Relaxed structures: PbBi2Te4 on GaS

In the stack, the two sheets are strained by up to about 3% to share a cell.

The stack (Bi18Ga26Pb9S26Te36), relaxed in r2SCAN+rVV10:
115
Lattice="13.0889 0 0 -6.5444 11.3353 0 0 0 33.5252" pbc="T T F"
S 7.561 0.291 7.026
S 4.032 1.164 7.034
S 0.503 2.032 7.032
S 10.067 2.91 7.035
S 6.544 3.78 7.027
S 3.016 4.642 7.028
S -0.503 5.521 7.028
S 9.055 6.403 7.026
S 5.533 7.263 7.036
S 2.015 8.134 7.029
S -1.509 9.011 7.027
S -5.037 9.885 7.03
S 4.533 10.754 7.032
Ga 0 0 8.088
Ga 9.573 0.874 8.086
Ga 6.053 1.742 8.08
Ga 2.516 2.608 8.086
Ga -1.005 3.489 8.083
Ga 8.555 4.371 8.081
Ga 5.026 5.225 8.083
Ga 1.509 6.098 8.08
Ga -2.017 6.977 8.073
Ga 7.544 7.854 8.084
Ga 4.024 8.72 8.084
Ga 0.508 9.592 8.075
Ga -3.019 10.462 8.079
Ga -0.001 0.002 10.532
Ga 9.576 0.874 10.528
Ga 6.056 1.744 10.522
Ga 2.515 2.607 10.529
Ga -1.008 3.485 10.523
Ga 8.553 4.37 10.523
Ga 5.026 5.224 10.529
Ga 1.508 6.092 10.516
Ga -2.02 6.978 10.503
Ga 7.542 7.858 10.524
Ga 4.026 8.72 10.526
Ga 0.513 9.591 10.506
Ga -3.021 10.467 10.515
S -1.502 9.01 11.536
S 7.563 0.28 11.568
S 4.041 1.159 11.57
S 0.501 2.036 11.588
S 10.064 2.915 11.575
S 6.546 3.779 11.587
S 3.01 4.642 11.583
S -0.517 5.527 11.553
S 9.06 6.412 11.563
S 5.533 7.264 11.578
S 2.007 8.126 11.557
S -5.027 9.888 11.578
S 4.532 10.75 11.588
Te 2.487 1.429 15.133
Te 6.847 1.44 15.138
Te 11.221 1.43 15.128
Te 0.326 5.203 15.149
Te 4.678 5.208 15.131
Te 9.036 5.195 15.141
Te 2.497 9.001 15.146
Te 6.847 8.981 15.134
Te -1.881 8.985 15.162
Bi 0.309 0.172 16.84
Bi 9.037 0.172 16.846
Bi -1.873 3.942 16.847
Bi 2.494 3.949 16.847
Bi 6.852 3.947 16.847
Bi 4.679 7.726 16.846
Bi 4.669 0.177 16.852
Bi -4.058 7.724 16.852
Bi 0.314 7.727 16.857
Te 0.312 2.686 18.893
Te 4.676 2.687 18.902
Te 9.039 2.694 18.897
Te -1.871 6.468 18.891
Te 2.49 6.465 18.897
Te 6.85 6.469 18.901
Te -4.054 10.244 18.893
Te 0.312 10.248 18.892
Te 4.67 10.247 18.893
Pb 2.491 1.43 20.857
Pb 6.854 1.431 20.857
Pb 11.217 1.43 20.857
Pb 0.311 5.208 20.858
Pb 4.674 5.207 20.857
Pb 9.036 5.207 20.857
Pb -1.872 8.986 20.858
Pb 2.492 8.987 20.857
Pb 6.854 8.986 20.857
Te 0.31 0.17 22.819
Te 4.674 0.17 22.818
Te 9.037 0.169 22.818
Te -1.872 3.949 22.818
Te 2.491 3.947 22.818
Te 6.855 3.948 22.818
Te -4.053 7.728 22.818
Te 0.31 7.727 22.817
Te 4.673 7.727 22.818
Bi 0.31 2.688 24.867
Bi 4.673 2.689 24.868
Bi 9.037 2.689 24.868
Bi -1.871 6.467 24.867
Bi 2.492 6.467 24.868
Bi 6.854 6.467 24.868
Bi -4.054 10.246 24.868
Bi 0.31 10.246 24.868
Bi 4.673 10.246 24.867
Te 2.492 1.43 26.574
Te 6.854 1.43 26.574
Te 11.217 1.429 26.574
Te 0.31 5.208 26.573
Te 4.673 5.207 26.574
Te 9.036 5.208 26.573
Te -1.871 8.987 26.573
Te 2.492 8.986 26.574
Te 6.854 8.986 26.574
